Relaxed structures from a DFT study of these cases:
- a 2-atom Ti cluster on Cu(100)
- a single Ti adatom on Cu(100)
- a 3-atom Ti cluster on Cu(100)
- a 4-atom Ti cluster on Cu(100)
- a 5-atom Ti cluster on Cu(100)
- a 6-atom Ti cluster on Cu(100)

They can include metastable forms and reference structures, such as a clean host or a free molecule. Learned potentials proposed many of the starting structures, and made any amorphous part.

A slab (Cu80Ti6, net moment 1 μB), relaxed in PBEsol with the first 32 atoms held:
86
Lattice="10.08 0 0 0 10.08 0 0 0 25.623" pbc="T T F"
Cu 0 0 2.002
Cu 2.52 0 2.002
Cu 5.04 0 2.002
Cu 7.56 0 2.002
Cu 0 2.52 2.002
Cu 2.52 2.52 2.002
Cu 5.04 2.52 2.002
Cu 7.56 2.52 2.002
Cu 0 5.04 2.002
Cu 2.52 5.04 2.002
Cu 5.04 5.04 2.002
Cu 7.56 5.04 2.002
Cu 0 7.56 2.002
Cu 2.52 7.56 2.002
Cu 5.04 7.56 2.002
Cu 7.56 7.56 2.002
Cu 1.26 1.26 3.783
Cu 3.78 1.26 3.783
Cu 6.3 1.26 3.783
Cu 8.82 1.26 3.783
Cu 1.26 3.78 3.783
Cu 3.78 3.78 3.783
Cu 6.3 3.78 3.783
Cu 8.82 3.78 3.783
Cu 1.26 6.3 3.783
Cu 3.78 6.3 3.783
Cu 6.3 6.3 3.783
Cu 8.82 6.3 3.783
Cu 1.26 8.82 3.783
Cu 3.78 8.82 3.783
Cu 6.3 8.82 3.783
Cu 8.82 8.82 3.783
Cu 2.521 0.005 5.565
Cu 5.035 0 5.566
Cu 7.553 0.009 5.572
Cu 10.072 0.007 5.574
Cu 0.004 2.524 5.573
Cu 2.524 2.517 5.573
Cu 5.034 2.526 5.568
Cu 7.562 2.531 5.574
Cu 0.006 5.032 5.564
Cu 2.529 5.028 5.567
Cu 5.045 5.029 5.554
Cu 7.561 5.036 5.563
Cu 2.525 7.554 5.568
Cu 5.041 7.554 5.563
Cu 7.554 7.563 5.569
Cu 10.076 7.567 5.574
Cu 6.275 1.281 7.331
Cu 1.268 6.277 7.325
Cu 3.803 6.272 7.34
Cu 6.3 6.285 7.341
Cu 8.811 6.285 7.326
Cu 1.267 8.841 7.322
Cu 3.782 8.815 7.345
Cu 3.768 1.246 7.366
Cu 1.257 1.263 7.366
Cu 8.825 1.289 7.354
Cu 1.269 3.769 7.363
Cu 3.791 3.771 7.371
Cu 6.315 3.8 7.362
Cu 8.84 3.797 7.373
Cu 6.285 8.815 7.356
Cu 8.787 8.84 7.351
Cu 2.55 7.501 9.04
Cu 0.001 7.56 9.001
Cu 10.067 0.019 9.123
Cu 7.463 0.076 9.074
Cu 2.538 2.501 9.119
Cu 5.046 2.512 9.103
Cu 7.542 2.572 9.101
Cu 2.54 5.017 9.114
Cu 5.078 5.038 9.099
Cu 7.489 7.482 9.114
Cu 5.021 7.557 9.104
Cu 5.018 10.073 9.123
Cu 0.018 2.595 9.206
Cu 7.625 5.048 9.193
Cu 0.05 5.055 9.157
Cu 2.553 10.025 9.171
Ti 8.538 8.846 10.916
Ti 1.265 1.148 11.031
Ti 8.79 1.296 11.013
Ti 1.25 8.542 10.972
Ti 9.254 6.576 11.056
Ti 10.03 9.626 12.85
